Relaxed structures from a DFT study of the etch step (*Si)2(*SiH)GeH + HF(g) → (*Si)2GeHF + *SiH2 (HF breaking the Ge-Si dimer bond) on Si0.5Ge0.5(100)-(2×1), with one H on each dimer atom

They can include metastable forms and reference structures, such as a clean host or a free molecule. Learned potentials proposed many of the starting structures, and made any amorphous part.

A slab (FGe28H25Si28), relaxed in r2SCAN+rVV10 with the first 32 atoms held:
82
Lattice="11.0667 0 0 0 11.0667 0 0 0 25" pbc="T T F"
H 3.598 0.842 6.015
H 9.121 0.841 6.005
H 4.704 1.916 6.021
H 10.257 1.954 6.036
H 0.807 3.582 6.037
H 6.372 3.599 6.016
H 1.93 4.685 6.029
H 7.483 4.721 6.046
H 9.133 6.326 6.044
H 3.584 6.371 6
H 4.724 7.489 6.036
H 10.237 7.505 6.044
H 0.831 9.102 6.049
H 6.342 9.119 6.042
H 1.928 10.234 6.016
H 7.467 10.225 6.018
Ge 2.767 0 6.959
Ge 8.3 0 6.959
Si 0 2.767 6.959
Ge 5.533 2.767 6.959
Ge 2.767 5.533 6.959
Si 8.3 5.533 6.959
Si 0 8.3 6.959
Si 5.533 8.3 6.959
Si 1.383 1.383 8.343
Ge 6.917 1.383 8.343
Si 4.15 4.15 8.343
Ge 9.683 4.15 8.343
Si 1.383 6.917 8.343
Si 6.917 6.917 8.343
Ge 4.15 9.683 8.343
Ge 9.683 9.683 8.343
Si 2.724 2.807 9.674
Si 0.05 5.514 9.702
Ge 5.533 5.534 9.721
Ge 2.753 8.278 9.742
Si 8.258 8.303 9.687
Si 5.551 11.046 9.714
Ge 11.064 0.045 9.761
Ge 8.333 2.74 9.787
Ge 4.12 1.385 10.982
Ge 9.663 6.9 10.985
Si 1.367 4.128 11.133
Si 6.934 4.164 11.059
Si 1.394 9.7 11.058
Si 9.715 1.397 11.231
Ge 4.163 6.921 11.222
Ge 6.908 9.667 11.169
Ge 5.536 2.775 12.363
Si 8.279 5.545 12.356
Ge 11.047 8.325 12.365
Si 2.769 11.059 12.352
Si 0.035 2.767 12.577
Ge 2.73 5.491 12.614
Si 5.544 8.302 12.641
Ge 8.341 11.056 12.64
Si 1.459 1.292 13.815
Ge 9.634 4.243 13.848
Si 6.997 6.84 13.849
Si 4.097 9.785 13.83
Ge 6.831 1.441 13.932
Ge 4.228 4.077 13.945
Ge 1.274 6.975 13.926
Si 9.775 9.602 13.922
Si 4.996 0.465 15.113
Ge 3.256 2.182 15.143
Si 6.067 5.077 15.112
Ge 8.799 7.779 15.141
Ge 2.26 8.889 15.08
Si 0.503 10.604 15.066
Ge 7.78 3.327 15.157
Si 10.519 6.044 15.15
H 5.344 0.045 16.502
H 5.72 5.487 16.504
H 10.866 5.612 16.532
H 2.655 8.554 16.548
H 0.188 11.013 16.464
H 2.827 2.522 16.578
H 8.189 2.984 16.599
H 8.36 8.15 16.562
H 1.078 8.354 17.415
F 0.18 8.234 17.627

A slab (FGe28H25Si28), relaxed in r2SCAN+rVV10 with the first 32 atoms held:
82
Lattice="11.0667 0 0 0 11.0667 0 0 0 25" pbc="T T F"
H 3.598 0.842 6.015
H 9.121 0.841 6.005
H 4.704 1.916 6.021
H 10.257 1.954 6.036
H 0.807 3.582 6.037
H 6.372 3.599 6.016
H 1.93 4.685 6.029
H 7.483 4.721 6.046
H 9.133 6.326 6.044
H 3.584 6.371 6
H 4.724 7.489 6.036
H 10.237 7.505 6.044
H 0.831 9.102 6.049
H 6.342 9.119 6.042
H 1.928 10.234 6.016
H 7.467 10.225 6.018
Ge 2.767 0 6.959
Ge 8.3 0 6.959
Si 0 2.767 6.959
Ge 5.533 2.767 6.959
Ge 2.767 5.533 6.959
Si 8.3 5.533 6.959
Si 0 8.3 6.959
Si 5.533 8.3 6.959
Si 1.383 1.383 8.343
Ge 6.917 1.383 8.343
Si 4.15 4.15 8.343
Ge 9.683 4.15 8.343
Si 1.383 6.917 8.343
Si 6.917 6.917 8.343
Ge 4.15 9.683 8.343
Ge 9.683 9.683 8.343
Si 2.724 2.808 9.675
Si 0.05 5.513 9.703
Ge 5.533 5.534 9.72
Ge 2.753 8.279 9.741
Si 8.26 8.303 9.688
Si 5.55 11.047 9.714
Ge 11.064 0.046 9.759
Ge 8.333 2.74 9.786
Ge 4.118 1.384 10.984
Ge 9.667 6.902 10.988
Si 1.366 4.128 11.136
Si 6.933 4.162 11.057
Si 1.396 9.703 11.055
Si 9.715 1.398 11.229
Ge 4.162 6.921 11.219
Ge 6.909 9.667 11.169
Ge 5.536 2.775 12.362
Si 8.279 5.542 12.353
Ge 11.053 8.33 12.365
Si 2.769 11.058 12.354
Si 0.039 2.759 12.58
Ge 2.73 5.493 12.614
Si 5.537 8.307 12.635
Ge 8.344 11.059 12.638
Si 1.457 1.28 13.825
Ge 9.626 4.227 13.847
Si 6.985 6.837 13.836
Si 4.082 9.776 13.833
Ge 6.828 1.437 13.931
Ge 4.224 4.074 13.945
Ge 1.296 6.997 13.927
Si 9.787 9.612 13.922
Si 4.995 0.456 15.108
Ge 3.258 2.176 15.143
Si 6.062 5.078 15.109
Si 10.512 6.059 15.099
Ge 8.783 7.79 15.114
Ge 2.275 8.883 15.133
Si 0.515 10.591 15.09
Ge 7.771 3.323 15.162
H 5.347 0.042 16.498
H 5.72 5.491 16.502
H 10.847 5.67 16.515
H 8.359 8.137 16.547
H 0.171 11.017 16.477
H 2.836 2.518 16.581
H 8.182 2.986 16.605
H 2.701 8.534 16.564
H 11.009 7.303 17.498
F 0.04 8.218 17.619

A slab (FGe28H25Si28), relaxed in r2SCAN+rVV10 with the first 32 atoms held:
82
Lattice="11.0667 0 0 0 11.0667 0 0 0 25" pbc="T T F"
H 3.598 0.842 6.015
H 9.121 0.841 6.005
H 4.704 1.916 6.021
H 10.257 1.954 6.036
H 0.807 3.582 6.037
H 6.372 3.599 6.016
H 1.93 4.685 6.029
H 7.483 4.721 6.046
H 9.133 6.326 6.044
H 3.584 6.371 6
H 4.724 7.489 6.036
H 10.237 7.505 6.044
H 0.831 9.102 6.049
H 6.342 9.119 6.042
H 1.928 10.234 6.016
H 7.467 10.225 6.018
Ge 2.767 0 6.959
Ge 8.3 0 6.959
Si 0 2.767 6.959
Ge 5.533 2.767 6.959
Ge 2.767 5.533 6.959
Si 8.3 5.533 6.959
Si 0 8.3 6.959
Si 5.533 8.3 6.959
Si 1.383 1.383 8.343
Ge 6.917 1.383 8.343
Si 4.15 4.15 8.343
Ge 9.683 4.15 8.343
Si 1.383 6.917 8.343
Si 6.917 6.917 8.343
Ge 4.15 9.683 8.343
Ge 9.683 9.683 8.343
Si 2.724 2.809 9.674
Si 0.053 5.51 9.705
Ge 5.553 5.526 9.722
Ge 2.733 8.286 9.74
Si 8.257 8.305 9.689
Si 5.547 11.049 9.713
Ge 0.004 0.025 9.76
Ge 8.324 2.761 9.785
Ge 4.116 1.385 10.984
Ge 9.663 6.9 10.983
Si 1.371 4.126 11.139
Si 6.96 4.188 11.106
Si 1.368 9.673 11.1
Si 9.718 1.404 11.18
Ge 4.16 6.92 11.172
Ge 6.903 9.669 11.167
Ge 5.536 2.782 12.363
Si 8.328 5.58 12.423
Ge 11.011 8.277 12.431
Si 2.763 11.053 12.355
Si 0.025 2.737 12.549
Ge 8.346 0.034 12.595
Ge 2.755 5.511 12.584
Si 5.5 8.3 12.603
Si 1.456 1.288 13.814
Si 6.932 6.853 13.841
Si 4.076 9.773 13.834
Ge 6.83 1.445 13.925
Ge 4.226 4.086 13.938
Ge 9.667 4.201 13.864
Ge 1.317 6.956 13.944
Si 9.774 9.678 13.906
Si 4.991 0.462 15.098
Ge 3.258 2.185 15.13
Si 6.062 5.072 15.128
Ge 2.267 8.874 15.13
Si 0.52 10.604 15.089
Ge 7.783 3.321 15.165
Ge 8.142 8.455 15.153
Si 0.095 5.408 15.275
H 1.091 4.412 15.767
H 7.136 9.438 15.788
H 10.484 6.013 16.444
H 5.33 0.064 16.495
H 5.716 5.477 16.52
H 0.172 11.019 16.478
H 2.84 2.517 16.569
H 8.171 2.976 16.611
F 8.856 7.683 16.564
H 2.669 8.551 16.577

A slab (FGe28H25Si28), relaxed in r2SCAN+rVV10 with the first 32 atoms held:
82
Lattice="11.0667 0 0 0 11.0667 0 0 0 25" pbc="T T F"
H 3.598 0.842 6.015
H 9.121 0.841 6.006
H 4.704 1.916 6.021
H 10.257 1.954 6.036
H 0.807 3.582 6.037
H 6.372 3.599 6.017
H 1.93 4.685 6.029
H 7.483 4.721 6.046
H 9.133 6.326 6.044
H 3.584 6.371 6
H 4.724 7.488 6.036
H 10.237 7.505 6.044
H 0.831 9.102 6.049
H 6.342 9.119 6.042
H 1.928 10.234 6.017
H 7.467 10.225 6.018
Ge 2.767 0 6.959
Ge 8.3 0 6.959
Si 0 2.767 6.959
Ge 5.533 2.767 6.959
Ge 2.767 5.533 6.959
Si 8.3 5.533 6.959
Si 0 8.3 6.959
Si 5.533 8.3 6.959
Si 1.383 1.383 8.343
Ge 6.917 1.383 8.343
Si 4.15 4.15 8.343
Ge 9.683 4.15 8.343
Si 1.383 6.917 8.343
Si 6.917 6.917 8.343
Ge 4.15 9.683 8.343
Ge 9.683 9.683 8.343
Si 2.723 2.808 9.675
Si 0.053 5.509 9.706
Ge 5.554 5.526 9.723
Ge 2.733 8.286 9.741
Si 8.257 8.305 9.69
Si 5.547 11.049 9.713
Ge 0.004 0.024 9.761
Ge 8.324 2.76 9.786
Ge 4.115 1.384 10.986
Ge 9.663 6.899 10.986
Si 1.37 4.126 11.141
Si 6.96 4.187 11.108
Si 1.368 9.673 11.102
Si 9.718 1.404 11.182
Ge 4.159 6.919 11.173
Ge 6.903 9.669 11.169
Ge 5.536 2.781 12.366
Si 8.328 5.579 12.428
Ge 11.011 8.276 12.435
Si 2.762 11.052 12.359
Ge 8.345 0.034 12.597
Si 0.023 2.738 12.553
Ge 2.753 5.511 12.588
Si 5.5 8.299 12.605
Si 1.455 1.288 13.818
Si 6.93 6.853 13.844
Si 4.075 9.772 13.838
Ge 6.83 1.444 13.929
Ge 4.225 4.085 13.942
Ge 9.667 4.2 13.872
Si 9.772 9.678 13.908
Ge 1.314 6.955 13.951
Si 4.992 0.459 15.102
Ge 3.26 2.182 15.134
Si 6.061 5.07 15.132
Ge 2.266 8.873 15.135
Si 0.518 10.603 15.092
Ge 7.781 3.32 15.17
Ge 8.154 8.441 15.159
Si 0.117 5.386 15.279
H 1.127 4.376 15.713
H 7.161 9.408 15.837
H 5.332 0.059 16.498
H 5.714 5.477 16.524
H 10.542 5.952 16.487
F 8.902 7.638 16.536
H 0.17 11.018 16.481
H 2.843 2.511 16.575
H 8.17 2.974 16.616
H 2.669 8.551 16.581
